Relaxed structures: Fm-3m Al(111) on P6/mmm ThNi2(0001)

19 cells of Al(111) on 9 of ThNi2(0001), with [5-3-2] along [11-20]; the film is strained by −0.5% and −0.5% in the plane and +0.6% along its normal. The learned potential PET-MAD placed the film on the substrate, for up to three pairs of terminations. DFT then relaxed up to 6 Å on each side of the interface, with the rest of the substrate held and the rest of the film rigid, and the same atoms of each slab alone.

The interface (Al114Ni72Th36), relaxed in r2SCAN+rVV10:
222
Lattice="12.1973 0 0 -6.0986 10.5631 0 0 0 40.32" pbc="T T F"
Th -2.027 3.518 7.045
Th 2.039 3.518 7.045
Th 6.104 3.518 7.045
Th -4.06 7.039 7.045
Th 0.006 7.039 7.045
Th 4.072 7.039 7.045
Th -6.093 10.56 7.045
Th -2.027 10.56 7.045
Th 2.039 10.56 7.045
Ni 2.042 1.171 8.584
Ni 6.108 1.171 8.584
Ni 10.173 1.171 8.584
Ni 0.008 2.344 8.594
Ni 4.074 2.344 8.594
Ni 8.14 2.344 8.594
Ni 0.009 4.692 8.584
Ni 4.075 4.692 8.584
Ni 8.141 4.692 8.584
Ni -2.025 5.865 8.594
Ni 2.041 5.865 8.594
Ni 6.107 5.865 8.594
Ni -2.024 8.213 8.584
Ni 2.042 8.213 8.584
Ni 6.108 8.213 8.584
Ni -4.057 9.386 8.594
Ni 0.008 9.386 8.594
Ni 4.074 9.386 8.594
Th 2.025 3.518 10.61
Th 6.091 3.518 10.61
Th 10.157 3.518 10.61
Th -0.007 7.039 10.61
Th 4.058 7.039 10.61
Th 8.124 7.039 10.61
Th -2.04 10.56 10.61
Th 2.025 10.56 10.61
Th 6.091 10.56 10.61
Ni 2.033 1.174 12.413
Ni 6.099 1.174 12.413
Ni 10.164 1.174 12.413
Ni 0 2.347 12.413
Ni 4.066 2.347 12.413
Ni 8.132 2.347 12.413
Ni 0 4.695 12.413
Ni 4.066 4.695 12.413
Ni 8.131 4.695 12.413
Ni -2.033 5.868 12.413
Ni 2.033 5.868 12.413
Ni 6.099 5.868 12.413
Ni -2.033 8.216 12.413
Ni 2.033 8.216 12.413
Ni 6.099 8.216 12.413
Ni -4.066 9.389 12.413
Ni 0 9.389 12.413
Ni 4.066 9.389 12.413
Th 0 0 14.293
Th 4.066 0 14.293
Th 8.132 0 14.293
Th -2.033 3.521 14.293
Th 2.033 3.521 14.293
Th 6.099 3.521 14.293
Th -4.066 7.042 14.293
Th 0 7.042 14.293
Th 4.066 7.042 14.293
Ni 0.004 2.344 16.137
Ni 4.065 2.35 16.146
Ni -0.003 4.689 16.146
Ni 8.131 4.676 16.087
Ni -2.042 5.868 16.092
Ni 2.029 5.866 16.14
Ni 6.099 5.872 16.085
Ni -2.017 8.216 16.092
Ni 6.091 8.225 16.087
Ni -4.061 9.387 16.089
Ni 2.039 1.176 16.16
Ni 6.108 1.156 16.164
Ni 10.149 1.174 16.156
Ni 8.122 2.327 16.181
Ni 4.062 4.693 16.163
Ni 2.035 8.227 16.162
Ni 0.015 9.393 16.191
Ni 4.05 9.404 16.168
Th 4.103 0.069 18.009
Th 12.147 0.081 17.998
Th 6.05 3.442 17.999
Th 10.205 3.443 18.009
Th 0.095 7.031 18.006
Th 3.981 7.046 18.006
Th 8.125 7.039 17.999
Th 2.028 3.522 18.123
Th 2.032 10.559 18.228
Ni 2.014 0.667 19.915
Ni 8.138 2.85 19.935
Ni 4.5 4.938 19.911
Ni -0.441 4.956 19.918
Ni -0.453 9.143 19.936
Ni 4.49 9.122 19.937
Ni -2.888 5.022 20.003
Ni 6.97 4.992 19.988
Ni 5.787 7.021 20.002
Ni -1.726 7.06 19.986
Ni -2.92 9.075 20.005
Ni 6.93 9.064 19.987
Ni 6.337 1.016 20.124
Ni 9.904 1.034 20.119
Ni 0.261 2.53 20.062
Ni 3.768 2.483 20.062
Ni 2.046 5.55 20.061
Ni 2.035 8.5 20.12
Al 8.122 7.039 21.146
Al 4.272 0.491 21.221
Al 11.905 0.468 21.195
Al 5.826 3.033 21.195
Al -1.719 3.082 21.232
Al 3.524 6.975 21.227
Al 0.545 7.057 21.21
Al 8.149 1.521 21.806
Al 1.881 2.001 21.795
Al 3.413 4.156 21.792
Al 0.78 4.404 21.799
Al 0.696 9.816 21.804
Al 3.337 9.778 21.808
Al 5.782 5.615 21.943
Al -1.668 5.723 21.944
Al -4.135 9.784 21.943
Al 8.17 4.271 21.966
Al 5.708 8.38 21.966
Al -1.706 8.458 21.967
Al 5.592 1.134 23.759
Al 10.385 1.605 23.762
Al 2.298 7.78 23.778
Al 0.763 0.542 24.023
Al 5.226 3.898 24.018
Al 0.091 6.085 24.026
Al 3.05 2.247 24.149
Al -2.151 4.323 24.115
Al 2.603 5.026 24.15
Al 4.824 6.721 24.118
Al 7.228 8.326 24.142
Al -2.692 10.043 24.127
Al 2.024 10.552 24.115
Al 7.782 2.767 24.173
Al 0.421 3.251 24.151
Al 7.449 5.6 24.151
Al -2.492 7.154 24.151
Al -0.204 8.859 24.171
Al 4.602 9.458 24.179
Al 9.723 0.187 26.409
Al 2.341 0.743 26.409
Al 7.155 1.299 26.409
Al -0.227 1.855 26.409
Al 4.587 2.411 26.409
Al 9.402 2.967 26.409
Al 2.019 3.523 26.409
Al 6.834 4.079 26.409
Al -0.548 4.635 26.409
Al 4.266 5.191 26.409
Al -3.116 5.747 26.409
Al 1.698 6.303 26.409
Al 6.513 6.859 26.409
Al -0.869 7.415 26.409
Al 3.945 7.971 26.409
Al -3.437 8.527 26.409
Al 1.378 9.083 26.409
Al 6.192 9.639 26.409
Al -1.19 10.194 26.409
Al 11.328 0.373 28.718
Al 3.945 0.929 28.718
Al 8.76 1.484 28.718
Al 1.377 2.041 28.718
Al 6.192 2.596 28.718
Al -1.19 3.152 28.718
Al 3.624 3.708 28.718
Al 8.439 4.264 28.718
Al 1.057 4.82 28.718
Al 5.871 5.376 28.718
Al -1.511 5.932 28.718
Al 3.303 6.488 28.718
Al 8.118 7.044 28.718
Al 0.736 7.6 28.718
Al 5.55 8.156 28.718
Al -1.832 8.712 28.718
Al 2.982 9.268 28.718
Al -4.4 9.824 28.718
Al 0.415 10.38 28.718
Al 0.741 0.554 31.023
Al 5.556 1.11 31.023
Al 10.371 1.666 31.023
Al 2.988 2.222 31.023
Al 7.803 2.778 31.023
Al 0.42 3.334 31.023
Al 5.235 3.89 31.023
Al -2.148 4.446 31.023
Al 2.667 5.002 31.023
Al 7.482 5.558 31.023
Al 0.099 6.114 31.023
Al 4.914 6.67 31.023
Al -2.469 7.226 31.023
Al 2.346 7.782 31.023
Al 7.161 8.338 31.023
Al -0.222 8.893 31.023
Al 4.593 9.45 31.023
Al -2.79 10.005 31.023
Al 2.025 10.561 31.023
Al 9.731 0.179 33.349
Al 2.349 0.736 33.349
Al 7.163 1.291 33.349
Al -0.219 1.847 33.349
Al 4.596 2.403 33.349
Al 9.41 2.959 33.349
Al 2.028 3.515 33.349
Al 6.842 4.071 33.349
Al -0.54 4.627 33.349
Al 4.275 5.183 33.349
Al -3.108 5.739 33.349
Al 1.707 6.295 33.349
Al 6.522 6.851 33.349
Al -0.861 7.407 33.349
Al 3.954 7.963 33.349
Al -3.429 8.519 33.349
Al 1.386 9.075 33.349
Al 6.201 9.631 33.349
Al -1.182 10.187 33.349

The strained slab of Fm-3m Al(111) alone (Al114), relaxed in r2SCAN+rVV10:
114
Lattice="12.1973 0 0 -6.0986 10.5631 0 0 0 25.6" pbc="T T F"
Al 11.32 0.359 6.989
Al 3.938 0.915 6.989
Al 8.753 1.471 6.989
Al 1.37 2.027 6.989
Al 6.185 2.583 6.989
Al -1.198 3.139 6.989
Al 3.617 3.695 6.989
Al 8.432 4.251 6.989
Al 1.049 4.807 6.989
Al 5.864 5.363 6.989
Al -1.519 5.919 6.989
Al 3.296 6.475 6.989
Al 8.111 7.031 6.989
Al 0.728 7.587 6.989
Al 5.543 8.143 6.989
Al -1.84 8.699 6.989
Al 2.975 9.255 6.989
Al -4.407 9.811 6.989
Al 0.407 10.367 6.989
Al 0.737 0.548 9.341
Al 5.551 1.104 9.341
Al 10.366 1.659 9.341
Al 2.984 2.216 9.341
Al 7.798 2.771 9.341
Al 0.416 3.327 9.341
Al 5.23 3.883 9.341
Al -2.152 4.439 9.341
Al 2.663 4.995 9.341
Al 7.477 5.551 9.341
Al 0.095 6.107 9.341
Al 4.909 6.663 9.341
Al -2.473 7.219 9.341
Al 2.342 7.775 9.341
Al 7.156 8.331 9.341
Al -0.226 8.887 9.341
Al 4.588 9.443 9.341
Al -2.794 9.999 9.341
Al 2.021 10.555 9.341
Al 9.729 0.182 11.645
Al 2.346 0.738 11.645
Al 7.161 1.294 11.645
Al -0.222 1.85 11.645
Al 4.593 2.406 11.645
Al 9.408 2.962 11.645
Al 2.025 3.518 11.645
Al 6.84 4.074 11.645
Al -0.542 4.63 11.645
Al 4.272 5.186 11.645
Al -3.11 5.742 11.645
Al 1.704 6.298 11.645
Al 6.519 6.854 11.645
Al -0.864 7.41 11.645
Al 3.951 7.965 11.645
Al -3.431 8.521 11.645
Al 1.383 9.077 11.645
Al 6.198 9.633 11.645
Al -1.185 10.189 11.645
Al 11.334 0.367 13.954
Al 3.951 0.923 13.954
Al 8.766 1.479 13.954
Al 1.383 2.035 13.954
Al 6.198 2.591 13.954
Al -1.185 3.147 13.954
Al 3.63 3.703 13.954
Al 8.445 4.259 13.954
Al 1.062 4.815 13.954
Al 5.877 5.371 13.954
Al -1.506 5.927 13.954
Al 3.309 6.483 13.954
Al 8.124 7.039 13.954
Al 0.741 7.595 13.954
Al 5.556 8.151 13.954
Al -1.826 8.707 13.954
Al 2.988 9.263 13.954
Al -4.394 9.819 13.954
Al 0.42 10.375 13.954
Al 0.747 0.549 16.259
Al 5.562 1.105 16.259
Al 10.376 1.661 16.259
Al 2.994 2.217 16.259
Al 7.809 2.773 16.259
Al 0.426 3.329 16.259
Al 5.241 3.885 16.259
Al -2.142 4.441 16.259
Al 2.673 4.997 16.259
Al 7.488 5.553 16.259
Al 0.105 6.109 16.259
Al 4.92 6.664 16.259
Al -2.463 7.221 16.259
Al 2.352 7.776 16.259
Al 7.167 8.332 16.259
Al -0.216 8.888 16.259
Al 4.599 9.444 16.259
Al -2.784 10 16.259
Al 2.031 10.556 16.259
Al 9.737 0.174 18.585
Al 2.354 0.73 18.585
Al 7.169 1.286 18.585
Al -0.213 1.842 18.585
Al 4.601 2.398 18.585
Al 9.416 2.954 18.585
Al 2.034 3.51 18.585
Al 6.848 4.066 18.585
Al -0.534 4.622 18.585
Al 4.28 5.178 18.585
Al -3.102 5.734 18.585
Al 1.713 6.29 18.585
Al 6.527 6.846 18.585
Al -0.855 7.402 18.585
Al 3.959 7.958 18.585
Al -3.423 8.514 18.585
Al 1.392 9.07 18.585
Al 6.206 9.626 18.585
Al -1.176 10.181 18.585
